Relaxed surfaces of Ca3Rb2Si4Te4O24 (R-3)

Miller indices refer to the conventional cell with roughly a = 5.0 Å, c = 64.9 Å. A slab's termination, or an adsorbate's site, needn't be the most stable one. Unless it was free, the lattice is the bulk crystal's, which may come from another functional.

A (2-1-16) slab (15 Ca, 120 O, 10 Rb, 20 Si and 20 Te atoms), relaxed in r2SCAN+rVV10 with the first 77 atoms held:
185
Lattice="8.5849 0 0 2.8616 22.1669 0 0 0 29.4461" pbc="T T F"
O 4.215 7.118 12.305
O 7.232 11.724 12.31
Ca 7.154 20.505 12.308
Rb 8.585 8.876 12.433
O 2.944 22.072 12.576
O 9.71 11.812 12.695
O 4.521 11.843 12.827
O 8.713 13.974 12.781
O 5.497 22.128 12.819
O 5.51 14.007 12.925
Te 4.292 18.071 12.866
Si 10.016 18.071 12.866
O 1.576 2.103 12.956
Si 2.862 6.21 13.044
Te 5.723 6.196 13.047
O 8.729 22.16 12.958
O 6.927 2.135 13.094
O 2.947 14.057 13.141
O 4.374 2.191 13.339
Ca 7.154 15.639 13.424
Ca 8.585 3.757 13.607
O 2.78 17.205 13.692
O 4.207 5.34 13.889
O 8.812 17.261 13.936
Si 4.292 13.187 13.986
Te 10.016 13.201 13.983
O 1.644 5.389 14.105
O 5.578 17.293 14.075
O 9.872 19.403 14.073
Te 2.862 1.325 14.165
Si 5.723 1.325 14.165
O 7.026 5.422 14.25
O 2.634 7.554 14.204
O 4.518 19.435 14.211
O 6.029 7.584 14.335
O 7.072 19.491 14.454
Rb 7.154 10.52 14.598
O 8.507 7.672 14.72
O 2.939 12.278 14.726
Ca 2.862 21.059 14.723
Rb 4.292 9.43 14.848
O 4.374 0.46 14.992
O 5.417 12.367 15.111
O 6.928 0.515 15.235
O 8.813 12.397 15.242
O 4.42 14.528 15.196
O 9.802 14.561 15.341
Si 5.723 18.625 15.281
Te 8.585 18.625 15.281
O 1.575 0.547 15.373
O 5.868 2.657 15.371
O 2.635 2.689 15.51
Te 1.431 6.75 15.463
Si 7.154 6.764 15.46
O 7.24 14.611 15.557
O 8.667 2.745 15.754
Ca 2.862 16.193 15.839
Ca 4.292 4.311 16.022
O 7.072 17.759 16.107
O 8.499 5.894 16.305
Si 8.585 13.741 16.402
Te 5.723 13.755 16.399
O 4.52 17.815 16.352
O 5.937 5.943 16.521
O 9.871 17.847 16.49
O 5.579 19.957 16.488
Si 1.431 1.879 16.58
Te 7.154 1.879 16.58
O 6.926 8.108 16.619
O 8.811 19.989 16.627
O 2.734 5.976 16.665
O 1.737 8.138 16.751
O 2.78 20.045 16.87
Rb 2.862 11.075 17.013
O 4.215 8.226 17.136
O 7.232 12.832 17.141
Ca 7.154 21.613 17.139
Rb 4.627 4.211 7.705
O 8.824 13 7.826
Rb 6.992 10.904 8.109
O 5.409 13.123 8.051
O 4.779 1.008 8.409
O 2.909 13.916 8.712
Ca 6.85 14.841 8.881
O 3.004 11.564 9.076
Te 10.05 12.731 9.126
Si 4.275 12.819 9.113
O 8.648 16.117 9.22
O 5.252 16.677 9.171
Te 2.784 0.29 9.288
O 2.401 4.943 9.258
O 4.624 18.047 9.31
O 6.281 5.009 9.436
O 9.87 18.597 9.356
Si 5.512 0.401 9.698
O 7.081 18.549 9.727
O 8.512 6.385 9.791
Ca 3.011 19.626 9.975
O 5.242 11.495 10.151
O 8.984 11.493 10.216
O 7.114 21.588 10.206
O 9.737 21.759 10.189
Te 8.649 17.605 10.323
O 4.53 13.755 10.52
Si 5.84 17.646 10.514
O 4.389 21.644 10.5
O 2.655 1.646 10.599
Te 1.393 5.551 10.638
O 5.796 1.685 10.705
Si 7.143 5.504 10.659
O 7.254 13.498 10.729
O 9.807 13.674 10.716
O 8.676 1.641 10.934
Ca 2.868 15.268 11.028
Rb 3.217 9.788 11.292
O 7.057 16.722 11.293
Ca 4.305 3.388 11.372
O 8.497 4.581 11.381
Si 8.602 12.648 11.591
Te 5.73 12.653 11.585
O 4.553 16.755 11.557
O 9.916 16.817 11.64
O 6.894 6.891 11.66
O 5.499 18.971 11.663
Si 1.415 0.786 11.767
Te 7.201 0.823 11.785
O 1.764 7.007 11.803
O 6.022 4.691 11.909
O 2.658 4.818 11.928
O 8.795 18.892 11.867
O 2.791 18.991 12.098
O 8.655 0.959 17.348
O 8.788 15.133 17.518
O 5.424 15.259 17.537
O 2.652 1.058 17.579
O 9.682 12.944 17.643
Te 4.246 19.128 17.661
Si 10.032 19.164 17.679
O 5.947 0.979 17.783
O 1.53 3.134 17.806
O 4.553 13.06 17.786
O 6.893 3.196 17.889
Si 2.844 7.302 17.855
Te 5.716 7.297 17.861
O 2.949 15.37 18.065
Ca 7.142 16.563 18.074
O 4.389 3.229 18.153
Rb 8.229 10.163 18.154
Ca 8.579 4.682 18.418
O 2.77 18.31 18.513
O 1.639 6.276 18.73
O 4.192 6.452 18.717
O 5.65 18.266 18.741
Si 4.303 14.446 18.788
Te 10.053 14.399 18.809
O 8.792 18.304 18.847
Si 5.607 2.304 18.932
O 6.916 6.196 18.927
O 9.919 20.473 18.946
Te 2.797 2.345 19.123
O 2.462 8.457 19.23
O 7.194 20.53 19.24
O 6.204 8.455 19.295
O 4.572 20.358 19.257
Ca 8.435 0.324 19.471
O 4.366 1.401 19.719
O 2.935 13.566 19.655
Si 5.934 19.549 19.749
O 5.165 14.941 20.01
O 1.576 1.353 20.09
O 6.823 1.903 20.137
O 2.799 3.834 20.226
O 9.046 15.007 20.188
Te 8.662 19.661 20.158
O 6.194 3.273 20.275
Si 7.171 7.131 20.333
Te 1.397 7.22 20.32
O 8.443 8.387 20.37
Ca 4.597 5.11 20.565
O 8.537 6.034 20.734
O 6.668 18.942 21.037
Rb 4.455 9.047 21.337
O 6.038 6.827 21.395
O 2.622 6.95 21.62
Rb 6.819 15.74 21.741

A (10-17) slab (9 Ca, 72 O, 6 Rb, 12 Si and 12 Te atoms), relaxed in r2SCAN+rVV10 with the first 49 atoms held:
111
Lattice="4.9565 0 0 -2.4782 23.8142 0 0 0 28.8625" pbc="T T F"
O 0.611 9.818 12.094
Si 2.478 16.451 12.083
Ca 0 19.317 12.332
O -1.048 23.25 12.337
Si 0 5.569 12.396
O 1.004 15.457 12.385
O 3.526 4.52 12.631
Ca 2.478 8.454 12.636
O 1.474 12.313 12.583
Si 2.478 22.201 12.572
Si 0 11.319 12.885
O 1.867 17.952 12.874
O 0.999 21.314 13.124
O -0.629 7.076 13.181
O 1.565 23.628 13.15
O 3.483 10.447 13.449
O -0.862 12.759 13.546
O 3.091 16.085 13.739
Te 0 22.79 13.876
Rb 0 2.072 14.017
O 0.518 5.185 14.066
O -1.628 21.772 14.112
Te 2.478 11.921 14.183
O 0.862 10.892 14.41
Ca 0 14.788 14.431
O -0.862 18.684 14.453
Te 2.478 17.655 14.679
O 1.96 0.577 14.797
Rb 2.478 3.689 14.845
O 1.628 7.803 14.75
Te 0 6.786 14.987
O 1.866 13.49 15.123
O 0.862 16.817 15.317
O 1.474 19.129 15.413
O 3.391 5.948 15.712
O 3.958 8.261 15.739
O 0.629 22.5 15.682
O 3.089 11.624 15.988
Si 0 18.256 15.977
O 3.909 1.242 16.231
Ca 2.478 21.122 16.226
Si 2.478 7.374 16.291
O -1.474 17.263 16.279
Si 2.478 0.192 16.466
O 1.048 6.325 16.526
Ca 0 10.259 16.531
O -1.004 14.118 16.477
Si 2.478 13.124 16.779
O -0.611 19.757 16.768
Rb -0.259 2.989 6.215
O 1.936 3.028 7.67
O 3.916 4.876 7.841
O 2.961 8.28 8.107
Si 2.672 4.144 8.514
O -1.814 21.02 8.572
Ca -0.327 6.821 8.717
O -1.083 10.606 8.818
Si 2.545 9.396 9.152
O 1.769 5.377 9.32
O 0.973 8.642 9.614
O 1.617 10.928 9.584
O 0.408 14.418 9.706
O 3.073 3.466 10.061
Te 2.214 20.936 10.086
Rb 0.592 1.706 10.205
O 0.77 19.864 10.193
Te -0.003 10.139 10.28
Ca 2.461 12.905 10.511
O 3.359 9.086 10.646
O 1.589 16.883 10.565
Te 0.042 15.802 10.828
O 4.076 6.039 10.872
O 1.854 22.587 10.868
Te 2.469 4.988 11.114
O -0.592 11.729 11.258
O 3.315 15.011 11.405
O -1.015 17.31 11.442
O -1.841 20.67 11.745
O 0.896 4.117 11.759
O 1.474 6.448 11.89
O -1.474 23.127 16.973
O 1.582 1.645 17.103
O 1.841 8.905 17.118
O 1.015 12.266 17.42
O 1.642 14.565 17.458
O 0.592 17.847 17.605
Te 0.009 0.773 17.748
O 3.102 6.989 17.994
Te -0.042 13.774 18.035
O 0.88 23.537 17.99
O 1.597 20.489 18.217
O 3.368 12.692 18.297
Ca 2.496 16.671 18.351
Te 0.003 19.436 18.583
Rb 1.886 4.056 18.657
O -0.77 9.711 18.669
O 4.362 2.295 18.801
Te 2.743 8.64 18.776
O -0.408 15.158 19.157
O -0.973 20.933 19.249
O -1.617 18.647 19.278
O 0.709 0.384 19.542
Si 2.411 20.179 19.71
O 1.083 18.97 20.045
Ca 0.327 22.755 20.146
Si 4.763 1.618 20.349
O 1.814 8.556 20.291
O 1.995 21.296 20.756
O 3.519 0.885 21.021
O 0.542 2.733 21.192
Rb 2.737 2.772 22.647

A (11-23) slab (15 Ca, 120 O, 10 Rb, 20 Si and 20 Te atoms), relaxed in r2SCAN+rVV10 with the first 91 atoms held:
185
Lattice="8.5849 0 0 -1.4308 21.7473 0 0 0 30.5416" pbc="T T F"
Ca 7.154 15.659 12.24
O 2.939 12.056 12.348
O 6.927 2.471 12.354
Si 1.431 18.137 12.524
Te 4.292 18.137 12.524
O 4.374 2.443 12.603
O 6.926 7.493 12.743
O 5.417 12.011 12.74
Ca 7.154 20.618 12.809
O 1.737 7.477 12.877
O 0.228 11.995 12.874
O 2.78 17.046 13.014
Te 2.862 1.351 13.093
Si 5.723 1.351 13.093
O 4.215 7.432 13.27
O 0.227 17.017 13.264
Ca 0 3.83 13.378
O 5.578 17.001 13.405
O 4.42 14.02 13.541
O 4.374 0.259 13.584
Si 2.862 6.329 13.664
Te 5.723 6.315 13.663
O 1.217 14.003 13.688
O 6.928 0.231 13.832
O 7.24 13.978 13.908
O 1.575 0.214 13.973
Rb 0 9.047 13.976
Rb 2.862 10.159 14.103
O 1.287 18.991 14.106
O 4.207 5.228 14.171
O 4.518 18.975 14.247
O 1.644 5.202 14.391
Si 0 12.876 14.415
Te 5.723 12.891 14.417
O 7.026 5.185 14.538
O 7.072 18.947 14.495
O 5.868 2.205 14.675
Ca 2.862 15.376 14.702
O 2.635 2.189 14.816
O 7.232 11.773 14.81
Te 0 17.855 14.986
Si 5.723 17.855 14.986
O 0.082 2.16 15.065
O 2.634 7.21 15.205
O 1.125 11.728 15.202
O 6.029 7.195 15.339
O 4.521 11.713 15.336
Ca 2.862 20.335 15.271
O 7.072 16.763 15.476
Si 1.431 1.068 15.555
Te 7.154 1.068 15.555
O -0.078 7.15 15.732
O 4.52 16.734 15.726
Ca 4.292 3.547 15.84
O 1.286 16.718 15.867
O 0.128 13.738 16.003
O -1.349 21.724 16.047
Te 1.431 6.033 16.125
Si 7.154 6.047 16.126
O 5.51 13.721 16.15
O 1.205 21.696 16.294
Rb 4.292 8.765 16.438
O 2.947 13.696 16.371
O 4.436 21.679 16.435
O -0.086 4.945 16.633
Rb 7.154 9.876 16.566
O 5.579 18.709 16.568
O 0.226 18.693 16.709
O 5.937 4.92 16.853
Te 1.431 12.608 16.879
Si 4.292 12.594 16.877
O 2.734 4.903 17
O 2.78 18.664 16.957
O 1.576 1.923 17.137
Ca 7.154 15.094 17.164
O 6.927 1.906 17.278
O 2.939 11.491 17.272
Si 1.431 17.572 17.448
Te 4.292 17.572 17.448
O 4.374 1.878 17.527
O 6.926 6.928 17.667
O 5.417 11.446 17.664
Ca 7.154 20.053 17.733
O 1.737 6.913 17.801
O 0.228 11.431 17.798
O 2.78 16.481 17.938
Te 2.862 0.786 18.017
Si 5.723 0.786 18.017
O 4.215 6.868 18.194
O 0.227 16.452 18.188
Ca 0 3.265 18.302
Rb 2.929 12.075 7.946
O 1.04 14.036 7.988
O 6.152 11.803 8.498
O 4.517 14.382 8.579
Rb 7.414 9.138 8.672
O 1.226 15.258 8.899
O 1.261 19.466 9.087
O 7.328 14.162 9.175
O 4.585 19.404 9.313
Te 5.67 13.277 9.469
O 5.938 2.464 9.56
Si 0.32 14.001 9.563
O 7.11 19.791 9.752
O 2.631 2.691 9.906
Ca 3.222 15.873 9.881
O 6.229 7.147 10.019
O 1.063 12.573 10.121
Te 0.014 18.666 10.125
O 0.088 2.913 10.23
O 7.059 17.464 10.22
Si 5.757 18.77 10.167
Ca 3.009 20.748 10.236
O 4.387 12.228 10.426
Te 7.209 1.767 10.644
Si 1.481 1.968 10.724
O 4.672 17.316 10.846
O 0.181 0.63 10.867
Ca 4.242 3.97 10.889
O -0.08 7.904 10.868
O 1.242 17.352 10.907
Te 1.457 6.69 11.15
Si 7.169 6.734 11.232
O 5.577 14.16 11.205
O 0.256 14.515 11.206
O 2.6 0.551 11.38
Rb 5.109 9.48 11.41
O 5.958 0.472 11.482
O -0.1 5.575 11.49
O 2.972 14.256 11.461
O 5.614 19.331 11.782
O 0.23 19.306 11.886
O 5.986 5.426 11.973
Si 4.301 13.112 11.97
Te 1.439 13.161 11.987
O 2.791 19.226 12.008
O 2.73 5.436 12.106
O 1.543 2.534 12.346
O 5.611 16.389 18.195
O 4.424 13.488 18.436
O 2.932 21.444 18.533
Si 2.854 5.811 18.571
Te 5.715 5.762 18.554
O 1.168 13.497 18.569
O 5.493 21.365 18.655
O 0.11 21.34 18.76
O 4.182 4.667 19.081
Rb 2.045 9.443 19.132
O 7.254 13.348 19.052
O 1.196 18.452 19.06
O 4.554 18.372 19.162
O 6.898 4.408 19.336
O 1.577 4.763 19.336
Si -0.015 12.19 19.31
Te 5.697 12.234 19.391
O 5.912 1.571 19.634
O 2.482 1.607 19.696
O 7.234 11.019 19.673
Ca 2.912 14.953 19.653
O 6.973 18.293 19.674
Si 5.673 16.955 19.817
Te -0.055 17.156 19.897
O 2.767 6.695 20.115
O 0.095 1.459 20.322
O 7.066 16.01 20.311
Ca 2.715 19.923 20.305
Si 1.397 0.153 20.375
Te 7.141 0.257 20.417
O 6.091 6.35 20.42
O 0.925 11.776 20.523
O 4.523 16.232 20.636
Ca 3.932 3.05 20.66
O 7.198 20.879 20.789
Si 6.834 4.922 20.978
O 1.216 16.459 20.981
Te 1.484 5.647 21.073
O 1.138 21.267 21.228
O -0.174 4.761 21.367
O 4.462 21.204 21.455
O 5.929 3.666 21.642
Rb -0.26 9.785 21.869
O 2.637 4.542 21.962
O 1.002 7.12 22.043
O 6.114 4.887 22.554
Rb 4.225 6.849 22.595

A (2-1-13) slab (15 Ca, 120 O, 10 Rb, 20 Si and 20 Te atoms), relaxed in r2SCAN+rVV10 with the first 75 atoms held:
185
Lattice="8.5849 0 0 -1.4308 21.7473 0 0 0 29.5127" pbc="T T F"
Ca 0 0 12.294
O 1.644 6.526 12.402
O 2.947 15.247 12.407
O 7.026 6.543 12.549
Si 1.431 19.267 12.579
Te 4.292 19.267 12.579
O 4.374 1.528 12.735
O 2.634 8.666 12.74
O 6.029 8.681 12.874
Ca 7.154 16.788 12.863
O 6.928 1.557 12.983
O 1.575 1.573 13.124
Te 1.431 14.303 13.148
Si 4.292 14.288 13.15
O -0.078 8.726 13.267
O 2.78 18.314 13.303
O 5.868 3.67 13.357
O 2.635 3.687 13.498
Rb 7.154 11.571 13.462
Rb 4.292 10.459 13.589
O 0.227 18.343 13.553
O 0.082 3.715 13.747
O 5.578 18.359 13.694
O 2.939 13.303 13.784
Te 1.431 7.727 13.902
Si 7.154 7.742 13.901
O 1.287 20.457 13.926
O 4.518 20.473 14.067
Ca 4.292 5.242 14.188
O 5.417 13.348 14.176
O 0.228 13.364 14.31
O 7.072 20.501 14.315
Si 1.431 2.763 14.472
Te 7.154 2.763 14.472
O 4.42 15.487 14.502
O -0.086 6.783 14.644
O 1.217 15.504 14.649
Ca 4.292 0.282 14.756
O 5.937 6.808 14.864
O 7.24 15.529 14.869
O 2.734 6.825 15.011
Te 0 19.549 15.041
Si 5.723 19.549 15.041
O 0.082 1.811 15.198
O 6.926 8.948 15.202
O 1.737 8.964 15.336
Ca 2.862 17.071 15.325
O 2.636 1.839 15.445
O 5.867 1.855 15.586
Si 0 14.571 15.612
Te 5.723 14.585 15.61
O 4.215 9.009 15.729
O 1.576 3.953 15.819
O 7.072 18.597 15.765
Rb 2.862 11.853 15.924
O 6.927 3.969 15.96
O 4.52 18.625 16.015
Rb 0 10.742 16.051
O 4.374 3.998 16.209
O 7.232 13.586 16.246
O 1.286 18.642 16.156
Si 2.862 8.024 16.363
Te 5.723 8.01 16.365
O 5.579 20.739 16.388
O 0.226 20.755 16.529
Ca 0 5.524 16.65
O 1.125 13.631 16.639
O 4.521 13.646 16.773
O 2.78 20.784 16.777
Te 2.862 3.045 16.934
Si 5.723 3.045 16.934
O 0.128 15.769 16.964
O 4.207 7.065 17.106
O 5.51 15.786 17.111
Ca 0 0.565 17.218
O 6.155 6.694 7.813
Rb 4.616 8.699 7.926
O -0.191 8.009 8.322
O 5.971 2.783 8.37
O 2.664 3.04 8.61
O 0.125 3.338 8.857
Te 1.382 6.984 8.902
O 1.235 19.744 8.933
Si 7.127 6.988 9.025
Ca 4.355 4.485 9.185
O 4.539 19.806 9.151
Rb 2.679 12.719 9.371
O 4.469 14.926 9.485
O 7.062 20.277 9.486
Te 7.247 2.372 9.585
Si 1.508 2.547 9.574
O -0.117 6.023 9.657
O -0.525 13.056 9.696
O 1.323 15.04 9.668
Ca 2.99 21.348 9.776
O 0.192 1.283 10.042
O 2.76 6.118 10.149
Te -0.045 19.275 10.121
Si 5.701 19.361 10.124
O 5.98 5.995 10.202
O 6.785 8.27 10.161
O 1.716 8.262 10.297
O 7.256 15.261 10.296
O 6.834 12.669 10.37
O 2.617 1.295 10.53
Ca 2.805 16.571 10.482
O 7.008 18.127 10.491
Si 0.188 14.451 10.6
O 5.985 1.271 10.656
O 4.185 8.334 10.71
Rb -0.031 10.157 10.687
Te 5.685 14.303 10.672
O 1.547 3.454 11.029
O 6.969 3.424 11.123
O 4.59 18.087 11.104
O 1.174 18.134 11.185
O 4.4 3.403 11.275
Si 2.85 7.391 11.397
Te 5.676 7.381 11.459
O 0.977 13.188 11.628
O 5.595 20.262 11.577
O 4.564 13.14 11.721
O 0.22 20.273 11.694
Ca -0.021 5.022 11.781
O 2.776 20.202 11.826
Te 2.871 2.469 12.014
Si 5.73 2.462 12.009
O 0.217 15.372 12.105
O 4.175 6.526 12.291
O 5.501 15.28 12.272
O 1.653 7.032 17.241
O 2.979 15.786 17.222
O 6.937 6.94 17.408
Si 1.424 19.85 17.503
Te 4.283 19.843 17.499
O 4.378 2.11 17.687
Ca 7.175 17.29 17.732
O 6.934 2.039 17.818
O 2.59 9.172 17.792
O 1.559 2.05 17.936
O 6.177 9.124 17.885
Te 1.478 14.931 18.054
Si 4.304 14.921 18.116
O 2.754 18.909 18.237
O 5.981 4.179 18.328
O 2.564 4.225 18.409
O 0.186 18.888 18.389
O 5.608 18.858 18.484
Te 1.469 8.009 18.841
Rb 7.185 12.155 18.826
O 2.969 13.978 18.802
Si 6.966 7.861 18.912
O 1.169 21.041 18.857
O 0.146 4.185 19.022
Ca 4.349 5.741 19.03
O 4.537 21.017 18.983
O 0.32 9.643 19.143
O -0.102 7.051 19.217
O 5.438 14.05 19.216
O 1.174 16.317 19.31
Si 1.453 2.951 19.388
Te 7.199 3.037 19.392
O 0.369 14.042 19.352
O 4.394 16.194 19.364
O 6.962 21.029 19.471
Ca 4.164 0.964 19.737
O 5.831 7.272 19.845
O 7.679 9.256 19.817
O 7.272 16.289 19.856
Si 5.646 19.765 19.939
Te -0.093 19.941 19.928
O 0.092 2.035 20.027
O 2.685 7.386 20.028
Rb 4.476 9.593 20.142
Ca 2.799 17.827 20.328
O 2.615 2.506 20.362
Si 0.027 15.324 20.488
O 5.919 2.568 20.58
Te 5.772 15.328 20.611
O 7.029 18.974 20.656
O 4.49 19.272 20.903
O 1.183 19.529 21.143
O 7.345 14.304 21.191
Rb 2.538 13.613 21.587
O 0.999 15.618 21.7

A (10-11) slab (9 Ca, 72 O, 6 Rb, 12 Si and 12 Te atoms), relaxed in r2SCAN+rVV10 with the first 49 atoms held:
111
Lattice="4.9565 0 0 -2.4782 21.653 0 0 0 29.8469" pbc="T T F"
Si 0 19.256 12.233
O 1.474 20.292 12.309
O -1.474 18.239 12.446
O 1.565 8.709 12.625
Te 0 14.27 12.563
O 1.628 15.305 12.709
O 3.329 6.632 12.855
O 3.391 13.228 12.939
Te 0 7.666 13.001
O 1.474 3.697 13.118
O 3.482 1.644 13.255
Si 0 2.68 13.331
O -0.862 20.362 13.367
O 0.862 18.309 13.502
Te 2.478 19.351 13.661
O 1.048 13.287 13.834
O -0.999 15.377 13.796
Si 2.478 14.35 13.992
Rb 2.478 10.505 14.247
O -0.518 8.829 14.436
O 4.345 3.796 14.609
Ca 2.478 5.264 14.594
O 0.629 6.746 14.581
O 0.612 1.743 14.745
Ca 2.478 0.284 14.923
O 1.866 20.477 15.102
O -1.867 18.424 15.238
O 1.849 15.474 15.266
Ca 0 16.956 15.253
O 2.996 13.391 15.411
Rb 0 11.716 15.6
Si 0 7.87 15.855
O 1.431 8.933 16.013
O 3.477 6.844 16.051
Te 0 2.869 16.186
O 1.616 3.911 16.345
O 3.34 1.858 16.48
Si 2.478 19.54 16.516
O -1.004 20.576 16.592
O 1.005 18.523 16.729
Te 2.478 14.554 16.846
O -0.913 8.993 16.908
O -0.85 15.588 16.992
O 0.85 6.916 17.138
O 0.913 13.511 17.222
Te 2.478 7.95 17.284
O 3.952 3.981 17.401
O 1.004 1.928 17.538
Si 2.478 2.964 17.614
O 3.048 8.318 7.541
Rb 0.072 10.647 7.793
O -1.12 19.885 7.95
O 1.143 18.226 8.012
O 0.86 6.302 8.441
Si 2.494 19.065 8.449
O -0.395 13.015 8.837
Te 2.236 7.388 8.857
O 1.61 20.234 9.23
O -1.568 17.953 9.296
Te 0.015 19.103 9.394
O 1.51 15 9.469
Si 0.317 14.03 9.812
O 1.788 8.64 10.144
O 3.197 6.576 10.245
O 1.919 3.749 10.439
Ca 0.071 4.893 10.486
O 3.047 1.314 10.581
Rb 2.963 11.575 10.765
O -0.679 20.171 10.776
Ca 4.874 0.17 10.899
O -0.659 15.067 10.924
Ca 2.428 16.428 10.892
O 0.677 18.151 10.884
O 0.65 13.059 11.206
Si 2.487 7.648 11.648
O 1.03 6.588 11.739
O 3.907 8.656 11.699
Te 2.484 2.602 11.801
O 4.117 3.634 12.082
O 0.863 1.6 12.228
O 1.615 20.62 17.619
O -1.639 18.586 17.765
Te -0.005 19.618 18.046
O -1.429 13.564 18.148
O 1.448 15.632 18.108
Si -0.008 14.572 18.199
O 1.828 9.162 18.641
Ca 0.082 0.397 18.947
O 3.137 7.154 18.923
O 1.802 4.069 18.963
Ca 0.05 5.792 18.954
O 3.157 2.05 19.07
Rb -0.485 10.645 19.082
O -0.569 20.906 19.265
Ca 2.407 17.327 19.361
O 0.559 18.472 19.408
O -0.719 15.644 19.602
O 0.691 13.58 19.703
Si 2.161 8.19 20.035
O 0.968 7.22 20.378
Te 2.463 3.117 20.453
O 0.868 1.986 20.617
O 4.046 4.268 20.551
O 2.873 9.206 21.01
Te 0.242 14.833 20.99
Si -0.016 3.155 21.398
O 1.619 15.918 21.406
O 1.335 3.995 21.835
O 3.599 2.335 21.897
Rb 2.406 11.574 22.054
O -0.57 13.902 22.306

A (01-12) slab (9 Ca, 72 O, 6 Rb, 12 Si and 12 Te atoms), relaxed in r2SCAN+rVV10 with the first 39 atoms held:
111
Lattice="4.9565 0 0 0 21.7943 0 0 0 28.3957" pbc="T T F"
O 3.089 17.161 11.935
O 1.866 19.201 12.205
Ca 0 20.667 12.317
O 3.091 0.339 12.428
O 1.867 2.379 12.698
Te 2.478 13.051 12.751
O 0.913 11.954 12.915
Ca 0 3.821 12.972
O 4.106 14.036 13.097
O 3.107 5.277 13.251
O 1.005 16.965 13.416
Si 2.478 18.004 13.407
O 1.96 7.347 13.518
Rb 0 9.028 13.662
O 3.953 19.005 13.685
O 3.526 11.837 13.804
Te 2.478 1.16 14.063
O 0.862 0.111 14.152
Si 0 12.848 14.168
O 1.479 13.893 14.177
O 4.094 2.15 14.423
O 3.341 16.826 14.466
O 0.999 5.083 14.712
Si 2.478 6.128 14.721
O 1.616 18.866 14.737
Te 0 17.816 14.826
O 3.909 7.14 15.085
Rb 2.478 9.949 15.227
O 3.482 21.766 15.204
O 0.518 11.629 15.371
Si 0 0.972 15.481
O 1.474 2.011 15.473
O 4.327 13.7 15.637
O 3.329 4.94 15.792
Ca 2.478 15.155 15.917
O 1.565 7.022 15.974
Te 0 5.926 16.137
O 0.611 16.598 16.19
O 4.344 18.637 16.461
O 4.442 19.543 7.946
O 0.693 0.628 8.307
Ca 2.627 21.09 8.28
Rb 2.258 8.956 8.447
Te 0.037 13.606 8.458
O 4.436 3.071 8.584
O 3.396 12.41 8.629
O 0.517 6.313 8.872
O 1.701 14.565 8.924
Ca 2.663 4.213 9.046
O 4.678 7.622 9.004
O 3.498 17.588 9.211
Si 4.846 18.763 9.301
O 1.055 12.318 9.429
O 1.445 19.618 9.516
Te 0.041 1.673 9.702
O 3.342 0.653 9.898
Si 2.504 13.326 9.859
O 4.013 14.362 9.918
O 0.791 17.443 10.131
O 1.651 2.683 10.184
O 3.533 5.693 10.473
Si 0.057 6.737 10.493
Te 2.436 18.345 10.569
O 4.004 19.517 10.593
O 1.493 7.77 10.828
Rb 4.91 10.452 10.794
O 1.003 0.562 11.021
O 2.979 12.164 11.115
Si 2.498 1.521 11.212
O 3.977 2.531 11.216
O 1.861 14.244 11.384
O 0.919 5.522 11.451
Ca 0.006 15.655 11.577
O 4.092 7.637 11.672
Te 2.52 6.539 11.893
Ca 2.501 20.053 16.409
O 0.661 21.556 16.737
O 4.292 1.774 17.002
Te 4.902 12.455 17.014
Ca 2.45 3.422 17.144
O 3.294 11.434 17.211
O 0.586 4.65 17.44
O 1.534 13.508 17.385
O 3.53 16.358 17.622
Si 0.024 17.477 17.641
O 4.416 6.712 17.789
O 1.511 18.478 17.97
O 0.954 11.275 18.129
Te 0.008 0.596 18.313
Rb 2.603 8.614 18.307
O 3.375 21.24 18.262
O 3.884 13.408 18.393
O 1.613 1.666 18.544
Si 2.401 12.324 18.553
O 0.867 16.322 18.701
O 3.43 4.434 18.939
O 4.098 18.321 18.944
Si 4.934 5.507 19.009
Te 2.561 17.203 18.985
Si 2.487 0.447 19.242
O 1.446 6.484 19.388
O 1.139 21.364 19.603
O 2.965 11.253 19.733
O 3.832 1.197 19.83
O 0.789 4.229 19.892
O 1.722 13.16 19.884
Ca 0.031 14.568 19.851
O 4.061 6.359 20.263
Te 2.442 5.213 20.394
O 2.906 16.279 20.509
Rb 0.431 10.586 20.705
